Relaxed surfaces of Mg5TeSe3S (R3m)

Miller indices refer to the conventional cell with roughly a = 3.8 Å, c = 46.9 Å. A slab's termination, or an adsorbate's site, needn't be the most stable one. Unless it was free, the lattice is the bulk crystal's, which may come from another functional.

A (1 0 -1 10) slab (20 Mg, 4 S, 12 Se and 4 Te atoms), relaxed in r2SCAN+rVV10 with the first 20 atoms held:
40
Lattice="3.8883 0 0 0 19.4557 0 0 0 22.8063" pbc="T T F"
Mg 1.944 9.909 9.91
Te 0 7.796 10.029
S 0 11.741 9.991
Mg 1.944 1.833 10.118
Se 0 3.762 10.13
Mg 1.944 5.685 10.145
Mg 1.944 13.577 10.068
Se 0 15.505 10.08
Mg 1.944 17.433 10.093
Se 0 19.361 10.105
Mg 0 11.852 12.661
S 1.944 13.684 12.741
Te 1.944 9.739 12.779
Mg 0 15.52 12.818
Se 1.944 17.448 12.831
Mg 0 19.375 12.844
Se 1.944 1.848 12.856
Mg 0 3.776 12.868
Se 1.944 5.705 12.88
Mg 0 7.628 12.896
Te 1.944 5.807 6.945
Se 1.944 1.822 7.341
Mg 0 7.981 7.282
S 1.944 9.86 7.315
Se 1.944 13.6 7.273
Se 1.944 17.443 7.297
Mg 0 3.729 7.45
Mg 0 11.681 7.484
Mg 0 15.521 7.474
Mg 0 19.36 7.502
Mg 1.944 13.786 15.309
S 0 15.568 15.407
Mg 1.944 17.403 15.396
Mg 1.944 1.823 15.466
Mg 1.944 5.704 15.491
Mg 1.944 9.605 15.569
Se 0 19.341 15.646
Se 0 3.764 15.659
Se 0 7.644 15.673
Te 0 11.746 15.872

A (11-20) slab (30 Mg, 6 S, 18 Se and 6 Te atoms), relaxed in r2SCAN+rVV10 with the first 20 atoms held:
60
Lattice="6.7347 0 0 2.2449 15.8914 0 0 0 24.0406" pbc="T T F"
Mg 2.245 1.79 11.048
S 4.49 3.24 11.048
Mg 6.735 4.695 11.048
Se 2.245 6.263 11.048
Mg 4.49 7.83 11.048
Se 6.735 9.398 11.048
Mg 2.245 10.965 11.048
Se 4.49 12.534 11.048
Mg 6.735 14.096 11.048
Te 2.245 15.887 11.048
Mg 5.612 1.79 12.992
S 1.122 3.24 12.992
Mg 3.367 4.695 12.992
Se 5.612 6.263 12.992
Mg 1.122 7.83 12.992
Se 3.367 9.398 12.992
Mg 5.612 10.965 12.992
Se 7.857 12.534 12.992
Mg 3.367 14.096 12.992
Te 5.612 15.887 12.992
Te 0.024 0.041 6.663
Se 6.717 9.393 7.124
Se 4.438 12.484 7.06
Se 2.253 6.216 7.154
Mg 6.633 14.071 7.219
S 4.561 3.273 7.323
Mg 2.441 1.873 7.363
Mg 4.475 7.813 7.436
Mg 2.201 10.941 7.418
Mg 6.734 4.679 7.532
Mg 3.283 14.188 8.696
Mg 5.725 1.638 8.811
Mg 1.125 7.835 8.939
Mg 5.592 10.991 8.935
Se 7.839 12.607 9.022
Te 5.608 15.838 9.026
S 1.153 3.167 9.093
Mg 3.391 4.702 9.051
Se 5.628 6.297 9.149
Se 3.358 9.399 9.108
S 4.52 3.167 14.948
Se 2.261 6.297 14.892
Se 6.726 9.399 14.932
Mg 6.758 4.702 14.989
Se 4.471 12.607 15.019
Te 2.241 15.838 15.015
Mg 4.492 7.835 15.102
Mg 2.225 10.991 15.105
Mg 2.358 1.638 15.229
Mg 6.65 14.188 15.345
Mg 3.366 4.679 16.508
Mg 1.108 7.813 16.605
Mg 5.569 10.941 16.622
Mg 5.808 1.873 16.678
S 1.194 3.273 16.718
Mg 3.266 14.071 16.822
Se 5.621 6.216 16.886
Se 3.35 9.393 16.917
Se 7.806 12.484 16.981
Te 3.391 0.041 17.378

A (10-17) slab (40 Mg, 8 S, 24 Se and 8 Te atoms), relaxed in r2SCAN+rVV10 with the first 30 atoms held:
80
Lattice="7.7765 0 0 -1.9441 17.7277 0 0 0 26.3941" pbc="T T F"
Mg 0 7.194 11.114
Mg 3.888 7.194 11.114
Se 1.944 9.096 11.426
Se 5.832 9.096 11.426
Mg 0 10.998 11.737
Mg 3.888 10.998 11.737
Se 1.944 12.902 12.049
Se 5.832 12.902 12.049
Mg 0 14.804 12.36
Mg 3.888 14.804 12.36
Se 1.944 16.708 12.671
Se 5.832 16.708 12.671
Mg 1.944 0.878 12.985
Mg 5.832 0.878 12.985
Te 0 2.981 13.197
Te 3.888 2.981 13.197
Mg 1.944 5.087 13.408
Mg 5.832 5.087 13.408
S 0 6.884 13.771
S 3.888 6.884 13.771
Mg 1.944 8.686 14.133
Mg 5.832 8.686 14.133
Se 0 10.589 14.444
Se 3.888 10.589 14.444
Mg 1.944 12.491 14.756
Mg 5.832 12.491 14.756
Se 0 14.394 15.067
Se 3.888 14.394 15.067
Mg 1.944 16.297 15.378
Mg 5.832 16.297 15.378
Te 0.005 0.582 6.374
Mg 1.721 2.453 7.515
Mg 6.06 2.451 7.515
S 3.893 3.937 7.758
S 0.002 4.242 7.935
Mg 1.952 5.879 8.374
Mg 5.821 5.876 8.371
Se -0.001 7.749 8.381
Se 3.887 7.672 8.368
Mg 1.926 9.588 8.885
Mg 5.849 9.587 8.883
Se 3.889 11.432 8.969
Se -0.001 11.476 8.97
Mg 5.837 17.091 8.98
Mg 1.943 13.312 9.429
Mg 5.832 13.299 9.481
Se -0.01 15.196 9.536
Se 3.896 15.18 9.528
Te 5.831 1.326 10.049
Mg 1.945 16.91 10.036
Te 1.951 1.339 10.053
Mg 3.892 3.51 10.314
Mg 0.002 3.597 10.421
S 1.952 5.373 10.828
S 5.826 5.37 10.827
Se 1.935 0.523 15.667
Se 5.841 0.526 15.668
Mg 3.887 2.37 16.08
Mg -0.002 2.432 16.192
Mg 0.001 6.738 16.311
Te 1.936 4.571 16.368
Te 5.838 4.583 16.372
S 1.936 8.358 16.772
S 5.842 8.376 16.781
Mg 0.002 10.145 17.012
Mg 3.889 10.153 16.968
Mg 3.883 6.613 17.287
Se 1.947 11.989 17.528
Se 5.831 12.044 17.527
Mg 0.022 13.897 17.614
Mg 3.867 13.898 17.616
Se 1.944 15.756 18.109
Se 5.833 15.849 18.137
Mg -0.01 17.649 18.21
Mg 3.899 17.65 18.212
Se 3.888 1.645 18.77
Se -0.002 2.028 18.902
Mg 2.176 3.614 18.997
Mg 5.597 3.616 18.998
Te 3.885 5.578 19.971

A (10-14) slab (40 Mg, 8 S, 24 Se and 8 Te atoms), relaxed in r2SCAN+rVV10 with the first 28 atoms held:
80
Lattice="7.7765 0 0 0 16.5134 0 0 0 27.3123" pbc="T T F"
S 1.944 4.644 11.679
S 5.832 4.644 11.679
Mg 1.944 12.688 11.739
Mg 5.832 12.688 11.739
Mg 0 6.349 12.363
Mg 3.888 6.349 12.363
Se 0 14.503 12.392
Se 3.888 14.503 12.392
Se 1.944 8.163 13.017
Se 5.832 8.163 13.017
Mg 1.944 16.311 13.048
Mg 5.832 16.311 13.048
Te 0 1.827 13.641
Te 3.888 1.827 13.641
Mg 0 9.976 13.671
Mg 3.888 9.976 13.671
Mg 1.944 3.859 14.233
Mg 5.832 3.859 14.233
Se 1.944 11.79 14.325
Se 5.832 11.79 14.325
S 0 5.559 14.919
S 3.888 5.559 14.919
Mg 0 13.604 14.979
Mg 3.888 13.604 14.979
Mg 1.944 7.265 15.604
Mg 5.832 7.265 15.604
Se 1.944 15.418 15.633
Se 5.832 15.418 15.633
Te 0 0.626 6.476
Mg 0 8.804 7.688
Se 1.982 10.177 7.828
Se 5.795 10.177 7.828
Mg 1.698 2.275 7.918
Mg 6.079 2.275 7.918
S 3.888 3.721 8.414
S 0 3.986 8.621
Mg 3.888 11.835 8.615
Mg 0 11.799 8.682
Mg 0 15.549 8.875
Se 1.943 13.647 9.076
Se 5.834 13.647 9.076
Mg 2.034 5.447 9.345
Mg 5.742 5.447 9.345
Se 0 7.252 9.666
Se 3.888 7.234 9.766
Mg 3.888 15.224 9.871
Te 1.946 0.821 10.258
Te 5.831 0.821 10.258
Mg 2.011 9.146 10.344
Mg 5.765 9.146 10.344
Mg 3.888 2.879 10.901
Mg 0 2.961 11.001
Se 3.888 10.912 11.129
Se 0 10.856 11.155
Se 0 9.081 16.187
Se 3.888 9.125 16.172
Mg 0 0.726 16.443
Mg 3.888 0.673 16.354
Te 1.936 2.77 17.029
Te 5.84 2.77 17.029
Mg 1.878 10.823 17.003
Mg 5.898 10.823 17.003
Mg 0 4.903 17.347
Se 0 12.762 17.605
Se 3.888 12.732 17.713
S 1.926 6.398 18.07
S 5.85 6.398 18.07
Mg 1.849 14.551 18.073
Mg 5.927 14.551 18.073
Mg 3.888 4.648 18.24
Mg 0 8.096 18.633
Mg 3.888 8.127 18.586
Se 3.888 16.064 18.921
Se 0 16.403 19.103
Mg 2.198 1.466 19.475
Mg 5.578 1.466 19.475
Se 1.91 9.723 19.497
Se 5.866 9.723 19.497
Mg 3.888 11.11 19.645
Te 3.888 3.239 20.761
